Relaxed structures: MgI2 on SbI3

In the stack, the two sheets are strained by up to about 3% to share a cell.

The stack (I50Mg13Sb8), relaxed in r2SCAN+rVV10:
71
Lattice="14.9327 0 0 -7.4664 12.9321 0 0 0 24.736" pbc="T T F"
I 4.916 0.004 7.007
I 12.386 0 7.009
I 1.279 2.203 7.01
I 8.744 2.207 7.011
I 5.012 4.261 7.008
I 12.474 4.255 7.007
I 1.186 6.457 7.002
I 8.653 6.469 7.008
I -2.47 8.676 7
I 5.011 8.67 7.004
I 1.279 10.727 7.004
I 8.734 10.724 7.007
Sb 3.732 2.154 8.783
Sb 11.202 2.159 8.784
Sb 0.001 4.307 8.783
Sb 7.466 4.312 8.783
Sb 0.003 8.617 8.762
Sb 7.464 8.62 8.782
Sb -3.737 10.776 8.77
Sb 3.739 10.778 8.774
I -1.21 6.466 10.52
I 2.455 8.65 10.519
I -1.265 10.738 10.507
I 2.557 0.012 10.562
I -1.274 2.208 10.568
I 6.203 2.216 10.558
I 2.453 4.256 10.564
I 9.925 4.253 10.567
I 6.285 6.461 10.569
I -5.013 8.685 10.559
I 6.192 10.718 10.564
I 2.564 12.923 10.553
I 8.909 0.501 14.387
I 4.897 1.489 14.383
I 0.887 2.485 14.371
I 11.797 3.486 14.375
I 7.776 4.479 14.366
I 3.762 5.48 14.364
I -0.247 6.472 14.405
I -4.278 7.45 14.372
I 6.631 8.462 14.365
I 2.606 9.469 14.408
I -1.418 10.452 14.414
I -5.437 11.435 14.377
I 5.479 12.448 14.369
Mg 6.055 6.141 16.047
Mg 8.924 9.124 16.048
Mg 4.903 10.116 16.049
Mg 0.314 0.167 16.072
Mg 11.22 1.159 16.056
Mg 7.217 2.166 16.055
Mg 3.181 3.155 16.056
Mg -0.841 4.146 16.062
Mg 10.069 5.142 16.069
Mg 2.041 7.127 16.063
Mg -1.995 8.151 16.052
Mg 0.867 11.112 16.087
Mg -3.143 12.125 16.072
I 2.604 0.836 17.747
I 13.519 1.827 17.74
I 9.503 2.822 17.742
I 5.482 3.818 17.729
I 1.464 4.805 17.741
I -2.563 5.81 17.737
I 8.349 6.805 17.732
I 4.337 7.793 17.736
I -3.719 9.788 17.738
I 7.198 10.778 17.735
I 3.183 11.779 17.739
I 0.308 8.785 17.751
I -0.842 12.776 17.753
